Relaxed structures from a DFT study of these cases:
- an In vacancy near the interface of amorphous Al2O3 on amorphous In3GaZn2O8
- an In vacancy with added 3 H near the interface of amorphous Al2O3 on amorphous In3GaZn2O8

They can include metastable forms and reference structures, such as a clean host or a free molecule. Learned potentials proposed many of the starting structures, and made any amorphous part.

A periodic cell (Al52Ga10H3In29O158Zn20), relaxed in r2SCAN:
272
Lattice="11 0 0 0 11 0 0 0 26.1985" pbc="T T T"
O 7.523 9.437 0.244
O 0.36 10.117 0.18
In 8.312 3.472 0.295
In 2.539 3.765 0.591
O 5.584 7.096 0.595
Zn 6.862 0.179 0.838
Zn 3.541 0.394 0.756
Ga 5.741 5.208 1.037
O 9.258 5.171 0.956
O 5.947 3.155 1.148
In 3.507 7.46 1.074
In 9.384 9.144 1.121
O 1.354 7.761 1.155
O 3.859 5.211 1.401
In 0.11 6.058 1.394
Zn 0.031 2.5 1.559
O 9.165 2.268 1.736
O 3.271 9.72 1.716
O 3.283 2.076 1.904
Zn 1.333 9.746 1.934
O 1.025 4.04 2.244
O 9.411 7.498 2.421
O 5.83 0.139 2.473
O 0.841 0.868 2.554
O 8.835 10.55 2.608
O 6.539 5.608 2.748
Zn 8.472 5.698 2.653
In 5.314 2.151 2.834
O 3.977 7.304 3.129
Zn 4.132 5.223 3.392
Ga 10.327 0.17 3.497
Ga 2.33 1.585 3.457
In 4.316 9.527 3.535
Zn 8.857 2.74 3.564
O 0.566 6.568 3.602
O 0.226 9.495 3.596
O 7.137 1.995 3.992
O 9.44 4.529 4.007
Ga 10.17 7.767 4.123
O 4.701 3.575 4.244
Zn 2.326 7.187 4.226
O 6.183 8.975 4.176
In 7.274 10.753 4.216
O 3.572 0.449 4.28
In 0.647 4.497 4.299
In 6.45 6.929 4.514
O 9.975 1.492 4.682
O 2.655 5.36 4.782
O 1.764 2.645 4.853
O 8.536 7.171 5.043
O 2.988 8.762 5.178
Zn 1.207 9.517 5.314
In 6.327 2.898 5.703
O 6.859 5.002 5.702
O 8.778 10.195 5.7
O 10.843 8.169 5.873
In 8.959 5.059 6.043
Zn 4.284 0.539 6.089
O 6.341 0.557 6.082
In 3.197 3.952 6.117
O 5.276 7.055 6.24
O 0.099 4.896 6.307
Zn 1.214 1.656 6.48
In 9.131 1.035 6.619
O 4.502 2.414 6.658
O 8.16 2.995 6.846
O 1.307 10.722 6.772
In 8.869 8.46 6.927
Zn 0.398 6.645 7.033
In 3.9 8.259 7.105
Zn 5.919 5.6 7.316
O 10.689 1.86 7.58
O 9.361 6.483 7.634
O 4.288 10.313 7.647
O 2.103 3.001 7.68
O 1.794 7.858 7.804
O 4.186 4.883 8.006
Ga 0.94 9.558 8.117
In 6.415 10.907 8.12
O 7.228 8.896 8.19
O 8.348 0.655 8.645
In 3.986 2.83 8.722
O 10.247 9.12 8.707
In 7.83 2.847 8.944
O 5.913 1.939 9.009
In 0.353 3.141 8.986
O 6.787 5.132 9.051
O 4.27 7.766 9.186
Zn 8.649 5.761 9.253
O 9.498 4.026 9.69
Zn 2.378 7.634 9.768
O 1.784 9.848 9.776
In 3.802 10.371 9.795
O 3.127 1.381 10.016
In 4.856 5.718 9.965
In 6.961 8.598 10.228
O 5.769 10.344 10.194
Ga 10.356 8.208 10.335
O 1.72 3.848 10.363
O 10.656 1.569 10.51
O 0.689 6.976 10.513
O 8.723 7.292 10.503
Zn 1.301 0.605 10.649
In 9.034 0.219 10.69
O 4.537 3.692 10.702
O 7.871 2.045 11.021
Zn 5.923 2.309 11.023
O 3.25 6.512 11.317
O 6.145 6.968 11.434
Ga 2.934 2.889 11.522
O 10.422 9.592 11.605
In 1.423 5.398 11.731
In 9.465 3.125 11.818
O 7.746 9.922 11.76
Zn 8.127 6.373 12.147
H 5.506 7.27 12.1
O 3.668 10.112 12.114
H 3.495 6.872 12.217
H 3.41 0.042 12.312
O 2.045 1.402 12.3
Zn 6.103 10.734 12.42
O 5.269 1.461 12.63
O 10.855 4.413 12.645
O 8.021 4.569 12.561
O 2.78 4.187 12.86
O 9.987 1.404 13.253
Ga 10.049 8.968 13.309
O 8.651 7.685 13.453
Ga 0.823 1.268 13.636
In 2.552 9.1 13.572
O 3.651 7.312 13.85
O 0.648 8.031 13.767
Zn 3.981 5.158 13.937
O 5.683 4.146 14.128
Ga 5.752 2.304 14.168
Al 7.587 4.264 14.242
Al 0.088 4.161 14.363
O 6.251 10.308 14.448
O 1.31 10.68 14.413
O 7.597 2.473 14.474
In 7.261 8.541 14.682
O 0.848 2.662 14.81
O 9.436 9.868 14.842
O 1.225 5.369 14.876
O 9.464 4.445 15.027
In 9.069 1.111 15.169
Al 0.764 7.017 15.217
O 7.348 5.689 15.379
O 3.175 9.328 15.594
O 5.13 1.562 15.782
Al 3.743 7.602 15.823
O 4.043 5.734 15.877
O 5.681 7.626 15.868
O 10.158 7.182 15.972
Al 6.013 0.018 16.077
Al 9.001 5.826 16.058
Al 1.844 10.39 16.141
Al 5.778 5.761 16.342
O 2.87 3.438 16.378
O 2.03 7.082 16.396
Al 9.757 8.927 16.372
Al 2.323 5.161 16.469
O 7.674 0.373 16.642
Al 1.195 2.533 16.601
O 10.282 1.897 16.747
O 8.06 8.514 16.691
O 2.017 0.986 16.809
Al 4.426 2.819 16.91
O 0.334 9.609 16.884
O 0.438 4.154 17.133
O 5.694 4.092 17.168
O 5.474 9.832 17.286
Al 9.715 3.425 17.486
Al 6.475 8.223 17.479
O 8.832 5.019 17.602
O 7.955 2.759 17.865
O 6.592 6.342 17.931
O 4.015 7.715 17.858
Al 7.192 4.333 18.127
O 2.604 10.144 18.183
Al 7.844 1.076 18.274
O 2.461 5.259 18.284
Al 4.133 9.376 18.34
O 4.183 1.898 18.384
Al 0.852 9.525 18.629
Al 2.507 1.006 18.659
O 1.37 2.452 18.714
Al 2.717 6.905 18.781
Al 1.079 4.306 18.98
O 1.319 7.908 19.131
O 6.435 0.487 19.181
O 6.768 8.499 19.228
O 10.138 9.003 19.205
O 9.281 0.731 19.289
O 10.097 3.36 19.279
O 0.779 0.112 19.52
Al 10.835 1.738 19.504
O 10.993 5.647 19.474
Al 7.173 6.758 19.652
Al 5.029 1.466 19.914
O 7.428 4.677 19.872
Al 10.648 7.353 19.876
Al 9.378 4.963 19.973
O 8.883 6.749 19.994
O 4.512 9.336 20.137
Al 9.447 10.236 20.234
Al 6.356 9.933 20.316
O 3.321 0.812 20.368
O 3.425 6.72 20.42
O 1.857 4.207 20.781
O 5.905 6.362 20.849
O 5.838 2.793 20.9
O 7.955 10.121 21.085
O 0.423 1.828 21.234
Al 4.777 7.718 21.234
Al 6.064 4.61 21.278
Al 0.929 0.121 21.425
O 5.526 0.322 21.408
Al 2.914 5.44 21.507
O 2.053 9.766 21.537
Al 3.759 10.431 21.484
O 0.096 7.395 21.601
O 9.707 4.652 21.707
O 10.394 10.327 21.705
Al 1.369 3.04 22.015
O 6.126 8.729 21.952
Al 6.387 1.681 22.234
O 4.323 4.539 22.15
Al 1.667 8.093 22.358
Al 0.103 5.722 22.508
O 3.6 8.197 22.543
O 8.084 2.106 22.67
O 1.89 6.251 22.685
Al 7.537 9.445 22.66
O 7.111 4.736 22.794
O 2.754 2.354 22.942
Al 8.672 3.836 22.881
O 0.659 4.015 23.244
O 3.921 10.842 23.313
O 0.969 0.363 23.423
Al 10.454 9.949 23.417
Al 4.096 3.381 23.483
O 8.983 8.822 23.471
O 7.005 10.928 23.632
O 5.538 2.34 23.659
Al 2.6 0.836 23.862
O 0.731 8.744 23.85
O 10.15 5.934 23.981
O 4.995 6.353 24.072
Al 8.309 1.167 24.213
Al 6.543 5.677 24.215
Al 4.115 7.815 24.174
Al 5.347 10.706 24.367
O 9.772 0.251 24.539
O 9.256 3.498 24.526
Al 9.299 7.343 24.475
O 7.573 7.028 24.809
O 5.359 8.999 24.797
Al 10.961 4.079 24.855
Al 0.449 0.689 25.334
O 3.982 3.376 25.264
O 2.803 8.015 25.323
O 2.279 0.755 25.549
O 7.419 1.721 25.641
Al 5.652 2.562 25.587
O 6.569 4.522 25.556
Al 1.006 8.424 25.627
O 5.141 0.715 25.818
O 0.304 2.432 25.786
Al 6.552 8.135 25.798
O 1.042 5.009 25.933
O 10.233 7.829 25.88

A periodic cell (Al52Ga10H3In29O158Zn20), relaxed in r2SCAN:
272
Lattice="11 0 0 0 11 0 0 0 26.1985" pbc="T T T"
O 7.511 9.43 0.231
O 0.329 10.109 0.169
In 8.303 3.463 0.293
In 2.524 3.785 0.585
O 5.592 7.09 0.604
Zn 3.515 0.405 0.727
Zn 6.857 0.172 0.836
Ga 5.731 5.202 1.039
O 9.199 5.176 0.985
In 3.503 7.462 1.055
O 1.345 7.762 1.149
In 9.368 9.148 1.113
O 5.927 3.15 1.16
O 3.847 5.226 1.388
In 0.058 6.076 1.369
Zn 0.026 2.499 1.534
O 9.165 2.26 1.732
O 3.253 9.742 1.701
O 3.268 2.085 1.878
Zn 1.316 9.739 1.916
O 1.001 4.039 2.235
O 9.361 7.509 2.423
O 5.84 0.105 2.483
O 0.832 0.857 2.533
O 8.801 10.557 2.6
Zn 8.41 5.718 2.675
In 5.289 2.124 2.84
O 6.472 5.622 2.802
O 3.981 7.339 3.107
Ga 2.319 1.574 3.418
Zn 4.192 5.278 3.375
Ga 10.301 0.186 3.47
In 4.34 9.573 3.488
Zn 8.856 2.757 3.553
O 0.538 6.582 3.567
O 0.182 9.5 3.562
O 7.125 2.016 3.962
O 9.394 4.552 4.02
Ga 10.141 7.775 4.112
O 4.698 3.591 4.226
Zn 2.306 7.206 4.155
In 7.287 10.764 4.248
O 3.654 0.547 4.256
In 0.615 4.523 4.267
O 6.136 9.007 4.317
In 6.433 6.95 4.618
O 9.966 1.502 4.666
O 2.656 5.386 4.74
O 1.737 2.625 4.814
O 8.523 7.191 5.065
O 2.945 8.826 5.066
Zn 1.154 9.552 5.274
In 6.403 2.941 5.697
O 8.811 10.21 5.713
O 6.835 5.052 5.803
O 10.857 8.171 5.845
In 3.196 3.848 5.918
O 6.399 0.628 6.089
Zn 4.361 0.651 6.079
In 8.967 5.072 6.077
O 0.115 4.911 6.267
O 5.209 7.041 6.34
Zn 1.27 1.657 6.496
In 9.189 1.051 6.639
O 4.588 2.545 6.694
O 1.361 10.721 6.74
O 8.239 3.015 6.822
Zn 0.438 6.656 6.987
In 3.885 8.425 6.952
In 8.915 8.48 6.955
Zn 5.868 5.58 7.446
O 10.768 1.85 7.604
O 2.17 3.085 7.622
O 9.422 6.499 7.631
O 4.318 10.406 7.587
O 1.876 7.87 7.751
Ga 1.005 9.587 8.117
In 6.464 10.939 8.129
O 7.258 8.92 8.195
O 4.307 5.039 8.466
O 8.408 0.673 8.653
O 10.327 9.095 8.686
In 3.998 2.931 8.764
In 7.873 2.885 8.944
O 5.937 1.941 8.961
In 0.441 3.132 9.018
O 7.012 4.95 9.047
O 4.137 8.247 9.218
Zn 8.802 5.771 9.291
O 9.62 4.027 9.699
Zn 2.412 7.448 9.662
H 4.815 7.852 9.783
O 1.797 9.903 9.759
In 3.84 10.414 9.804
O 3.146 1.401 9.98
O 5.839 10.403 10.214
In 7.16 8.669 10.268
O 1.852 3.832 10.359
In 5.271 5.38 10.35
Ga 10.49 8.24 10.351
O 10.729 1.606 10.528
O 0.788 6.958 10.533
O 8.885 7.318 10.497
In 9.117 0.278 10.749
Zn 1.344 0.603 10.653
O 4.668 3.471 10.877
Zn 5.961 1.963 10.967
O 7.922 2.063 10.998
O 3.422 6.41 11.16
O 6.223 7.032 11.186
Ga 2.994 2.848 11.586
O 10.491 9.611 11.623
In 1.521 5.38 11.741
In 9.474 3.191 11.805
O 7.836 9.978 11.813
H 3.701 6.917 11.953
Zn 7.987 6.436 12.066
O 3.684 10.068 12.117
H 3.47 0 12.348
O 2.082 1.38 12.32
O 8.004 4.616 12.523
Zn 6.121 10.629 12.506
O 10.91 4.415 12.624
O 5.287 1.359 12.673
O 2.821 4.189 12.886
O 9.977 1.401 13.215
Ga 10.014 8.963 13.303
O 8.617 7.679 13.422
Ga 0.81 1.26 13.617
In 2.527 9.078 13.57
O 0.614 8.027 13.783
Zn 3.989 5.243 13.935
O 3.543 7.276 13.924
Ga 5.75 2.312 14.147
O 5.674 4.157 14.102
Al 7.577 4.286 14.206
Al 0.085 4.166 14.348
O 7.597 2.491 14.45
O 1.291 10.676 14.401
O 6.238 10.23 14.472
In 7.21 8.435 14.68
O 0.825 2.654 14.795
O 9.424 9.873 14.835
O 1.217 5.362 14.893
O 9.451 4.464 14.98
In 9.051 1.101 15.142
Al 0.753 7.011 15.229
O 7.328 5.703 15.367
O 3.135 9.316 15.608
O 5.13 1.551 15.764
Al 3.696 7.586 15.842
O 4.018 5.715 15.911
O 5.64 7.604 15.885
Al 8.989 5.817 16.043
O 10.135 7.177 15.969
Al 1.805 10.383 16.126
Al 6 10.995 16.069
O 2.847 3.412 16.381
Al 5.754 5.746 16.351
O 1.992 7.06 16.447
Al 9.726 8.923 16.355
Al 2.305 5.137 16.477
O 7.657 0.368 16.631
Al 1.169 2.519 16.586
O 10.256 1.888 16.729
O 8.03 8.5 16.683
O 1.986 0.971 16.808
Al 4.412 2.798 16.895
O 0.304 9.601 16.884
O 0.415 4.134 17.136
O 5.683 4.071 17.16
O 5.454 9.824 17.291
Al 9.694 3.406 17.489
Al 6.45 8.214 17.482
O 8.81 4.998 17.58
O 7.937 2.744 17.873
O 6.573 6.325 17.935
O 3.992 7.71 17.866
Al 7.176 4.318 18.123
O 2.577 10.138 18.2
Al 7.825 1.06 18.265
O 2.442 5.233 18.295
Al 4.106 9.371 18.337
O 4.166 1.877 18.372
Al 0.825 9.514 18.625
Al 2.487 0.996 18.651
O 1.346 2.434 18.722
Al 2.681 6.893 18.761
Al 1.057 4.288 18.98
O 1.292 7.899 19.139
O 6.419 0.476 19.182
O 6.749 8.486 19.23
O 10.11 8.989 19.205
O 9.258 0.72 19.287
O 10.075 3.347 19.283
O 0.746 0.095 19.527
Al 10.813 1.724 19.508
O 10.973 5.632 19.479
Al 7.154 6.744 19.649
Al 5.01 1.455 19.906
O 7.41 4.663 19.871
Al 10.625 7.341 19.873
Al 9.358 4.949 19.977
O 8.863 6.733 19.996
O 4.495 9.331 20.136
Al 9.426 10.224 20.23
Al 6.337 9.923 20.312
O 3.301 0.808 20.367
O 3.399 6.713 20.408
O 1.837 4.193 20.78
O 5.882 6.351 20.845
O 5.813 2.785 20.895
O 7.935 10.109 21.087
O 0.399 1.814 21.239
Al 4.753 7.71 21.217
Al 6.041 4.601 21.272
Al 0.905 0.106 21.417
O 5.507 0.314 21.409
Al 2.895 5.431 21.495
O 2.036 9.758 21.542
Al 3.741 10.425 21.479
O 0.072 7.384 21.601
O 9.684 4.641 21.712
O 10.371 10.312 21.704
Al 1.352 3.027 22.01
O 6.104 8.714 21.954
O 4.301 4.533 22.15
Al 6.361 1.678 22.228
Al 1.648 8.08 22.349
Al 0.088 5.711 22.5
O 3.582 8.181 22.535
O 8.059 2.094 22.674
O 1.872 6.24 22.677
Al 7.516 9.429 22.657
O 7.086 4.723 22.792
O 2.735 2.341 22.939
Al 8.645 3.822 22.879
O 0.645 4.005 23.237
O 3.902 10.829 23.314
O 0.941 0.349 23.423
Al 10.433 9.938 23.413
Al 4.074 3.372 23.48
O 8.963 8.81 23.475
O 6.984 10.908 23.637
O 5.518 2.332 23.66
O 0.708 8.73 23.848
Al 2.576 0.821 23.851
O 10.149 5.925 23.983
O 4.975 6.341 24.092
Al 8.277 1.144 24.21
Al 6.524 5.661 24.214
Al 4.1 7.806 24.163
Al 5.328 10.695 24.367
O 9.745 0.241 24.535
O 9.232 3.508 24.526
Al 9.288 7.329 24.471
Al 10.939 4.083 24.839
O 7.562 7.01 24.803
O 5.341 8.988 24.799
Al 0.421 0.685 25.317
O 3.962 3.372 25.263
O 2.788 8.012 25.315
O 2.249 0.748 25.537
O 7.403 1.713 25.645
Al 5.634 2.563 25.589
O 6.549 4.505 25.558
Al 0.991 8.416 25.619
O 5.128 0.709 25.819
O 0.278 2.429 25.768
Al 6.544 8.123 25.787
O 1.008 5.01 25.933
O 10.22 7.804 25.888

A periodic cell (Al52Ga10H3In29O158Zn20), relaxed in r2SCAN:
272
Lattice="11 0 0 0 11 0 0 0 26.1985" pbc="T T T"
O 7.514 9.442 0.237
O 0.339 10.12 0.176
In 8.302 3.474 0.301
In 2.526 3.784 0.595
O 5.586 7.098 0.603
Zn 3.523 0.409 0.739
Zn 6.863 0.187 0.841
Ga 5.731 5.211 1.048
O 9.209 5.183 0.984
In 3.499 7.463 1.062
In 9.371 9.154 1.119
O 5.93 3.159 1.163
O 1.343 7.769 1.153
O 3.847 5.227 1.396
In 0.066 6.078 1.382
Zn 0.025 2.498 1.55
O 9.162 2.266 1.735
O 3.256 9.739 1.7
O 3.269 2.088 1.887
Zn 1.319 9.749 1.928
O 1.009 4.033 2.247
O 9.373 7.511 2.422
O 5.837 0.117 2.481
O 0.832 0.862 2.549
O 8.808 10.563 2.605
Zn 8.42 5.72 2.679
In 5.29 2.137 2.846
O 6.484 5.626 2.798
O 3.976 7.329 3.114
Ga 2.32 1.589 3.435
Zn 4.173 5.267 3.389
Ga 10.303 0.183 3.49
In 4.334 9.566 3.491
Zn 8.854 2.755 3.559
O 0.539 6.572 3.573
O 0.188 9.499 3.575
O 7.124 2.019 3.969
O 9.402 4.548 4.02
Ga 10.144 7.77 4.118
O 4.691 3.593 4.239
Zn 2.301 7.202 4.164
In 7.28 10.763 4.242
O 3.637 0.528 4.25
In 0.62 4.513 4.283
O 6.139 9 4.296
In 6.432 6.944 4.612
O 9.966 1.506 4.678
O 1.749 2.63 4.845
O 2.651 5.386 4.767
O 8.523 7.186 5.059
O 2.943 8.816 5.072
Zn 1.153 9.545 5.292
In 6.378 2.933 5.702
O 8.805 10.209 5.707
O 6.834 5.041 5.796
O 10.855 8.158 5.852
In 3.187 3.889 5.996
Zn 4.33 0.622 6.071
O 6.379 0.618 6.075
In 8.961 5.063 6.075
O 0.108 4.899 6.282
O 5.225 7.038 6.34
Zn 1.269 1.633 6.505
In 9.169 1.048 6.644
O 4.553 2.505 6.679
O 8.221 3.01 6.832
O 1.384 10.695 6.769
Zn 0.419 6.644 7.012
In 3.879 8.4 6.955
In 8.907 8.477 6.952
Zn 5.88 5.575 7.449
O 10.761 1.806 7.614
O 9.393 6.489 7.632
O 4.301 10.385 7.587
O 2.145 3.053 7.661
O 1.878 7.831 7.767
Ga 1.014 9.544 8.135
In 6.439 10.936 8.109
O 7.247 8.924 8.182
O 4.263 4.972 8.351
O 8.376 0.678 8.657
O 10.314 9.093 8.669
In 3.997 2.876 8.752
O 5.93 1.942 8.951
In 7.843 2.904 8.95
In 0.415 3.087 9.033
O 6.95 4.962 9.081
O 4.136 8.195 9.196
Zn 8.756 5.774 9.294
Zn 2.442 7.25 9.646
O 9.606 4.028 9.695
H 4.845 7.83 9.746
O 1.777 9.875 9.792
In 3.818 10.342 9.804
O 3.147 1.333 9.991
O 5.82 10.426 10.173
In 5.102 5.41 10.329
Ga 10.466 8.219 10.325
In 7.132 8.682 10.255
O 1.815 3.689 10.441
O 0.702 6.892 10.443
O 8.835 7.331 10.486
O 10.674 1.578 10.55
In 9.038 0.271 10.737
Zn 1.258 0.521 10.677
O 4.619 3.445 10.865
Zn 5.951 1.955 10.962
O 7.9 2.086 11.011
O 3.313 6.261 11.107
O 6.152 7.058 11.161
Ga 3.016 2.64 11.517
O 10.443 9.603 11.601
In 1.54 5.351 11.673
In 9.484 3.206 11.793
O 7.758 9.991 11.83
H 4.266 8.579 11.937
Zn 7.908 6.456 12.039
O 3.975 9.506 12.05
O 2.026 1.28 12.319
O 8.048 4.645 12.527
Zn 5.974 10.588 12.492
O 10.966 4.41 12.621
O 5.207 1.364 12.652
O 2.924 3.984 13.014
O 9.962 1.458 13.267
Ga 10.003 8.94 13.283
O 8.593 7.672 13.417
Ga 0.777 1.237 13.632
In 2.55 9.12 13.586
H 2.438 3.582 13.761
Zn 4.109 5.453 13.837
O 0.629 8.052 13.765
O 5.657 4.207 14.013
O 3.54 7.308 14.02
Ga 5.704 2.346 14.1
Al 7.555 4.309 14.184
O 7.546 2.519 14.435
Al 0.065 4.189 14.355
O 1.293 10.671 14.426
O 6.216 10.27 14.477
O 0.948 2.712 14.729
In 7.225 8.5 14.677
O 1.252 5.365 14.848
O 9.417 9.874 14.814
O 9.448 4.471 14.983
In 8.993 1.121 15.136
Al 0.781 7.017 15.196
O 7.319 5.701 15.369
O 3.152 9.346 15.629
O 5.117 1.594 15.745
O 4.045 5.735 15.933
O 10.153 7.183 15.932
Al 3.706 7.61 15.88
O 5.666 7.639 15.903
Al 8.983 5.841 16.028
Al 5.974 0.033 16.069
Al 1.817 10.396 16.157
Al 9.751 8.928 16.33
O 2.868 3.439 16.365
Al 5.768 5.782 16.377
O 1.987 7.065 16.448
Al 2.338 5.168 16.476
O 7.64 0.392 16.631
O 10.28 1.94 16.644
Al 1.191 2.548 16.561
O 8.06 8.519 16.685
O 1.992 1 16.803
Al 4.431 2.831 16.897
O 0.306 9.619 16.895
O 0.437 4.158 17.11
O 5.705 4.093 17.166
O 5.458 9.855 17.302
Al 9.715 3.431 17.464
Al 6.48 8.251 17.483
O 8.827 5.022 17.57
O 7.965 2.761 17.856
O 6.593 6.354 17.944
O 3.984 7.733 17.872
Al 7.201 4.334 18.121
O 2.578 10.163 18.192
Al 7.83 1.082 18.266
O 2.457 5.248 18.298
Al 4.109 9.394 18.343
O 4.177 1.903 18.369
Al 0.825 9.533 18.639
Al 2.496 1.023 18.651
O 1.355 2.458 18.718
Al 2.684 6.908 18.775
Al 1.067 4.308 18.977
O 1.301 7.92 19.147
O 6.428 0.503 19.186
O 6.767 8.515 19.233
O 10.12 9.009 19.225
O 9.274 0.741 19.273
O 10.094 3.368 19.262
O 0.756 0.119 19.534
Al 10.827 1.748 19.515
O 10.982 5.653 19.469
Al 7.167 6.77 19.654
Al 5.018 1.479 19.908
O 7.429 4.675 19.869
Al 10.634 7.36 19.882
Al 9.371 4.966 19.977
O 8.874 6.75 20.004
O 4.5 9.349 20.137
Al 9.432 10.25 20.236
Al 6.343 9.947 20.317
O 3.311 0.828 20.361
O 3.409 6.728 20.416
O 1.84 4.215 20.786
O 5.894 6.368 20.845
O 5.825 2.803 20.898
O 7.941 10.143 21.091
O 0.405 1.837 21.243
Al 4.762 7.726 21.225
Al 6.055 4.617 21.275
Al 0.911 0.128 21.431
O 5.511 0.334 21.409
Al 2.903 5.448 21.504
O 2.043 9.779 21.544
Al 3.748 10.447 21.48
O 0.085 7.396 21.607
O 9.703 4.648 21.709
O 10.375 10.336 21.711
O 6.114 8.735 21.95
Al 1.359 3.048 22.018
Al 6.371 1.694 22.233
O 4.311 4.548 22.151
Al 1.658 8.098 22.357
Al 0.097 5.726 22.511
O 3.59 8.199 22.54
O 8.069 2.112 22.675
O 1.882 6.256 22.688
Al 7.523 9.452 22.66
O 7.1 4.743 22.794
O 2.744 2.358 22.94
Al 8.66 3.841 22.883
O 0.653 4.02 23.251
O 3.91 10.848 23.315
O 0.952 0.37 23.424
Al 10.436 9.951 23.419
Al 4.083 3.389 23.484
O 8.967 8.825 23.474
O 6.99 10.93 23.638
O 5.526 2.351 23.662
Al 2.586 0.84 23.858
O 0.716 8.749 23.851
O 10.138 5.938 23.98
O 4.982 6.354 24.084
Al 8.29 1.168 24.215
Al 6.53 5.676 24.219
Al 4.104 7.818 24.17
Al 5.334 10.709 24.371
O 9.754 0.255 24.539
O 9.241 3.509 24.53
Al 9.287 7.345 24.474
O 7.562 7.026 24.81
O 5.346 9.002 24.8
Al 10.947 4.079 24.854
Al 0.431 0.693 25.326
O 3.965 3.383 25.266
O 2.79 8.018 25.318
O 2.259 0.758 25.543
O 7.407 1.726 25.648
Al 5.638 2.575 25.593
O 6.552 4.518 25.561
Al 0.993 8.428 25.625
O 5.131 0.723 25.82
O 0.287 2.434 25.78
Al 6.543 8.137 25.796
O 1.012 5.015 25.943
O 10.221 7.823 25.885
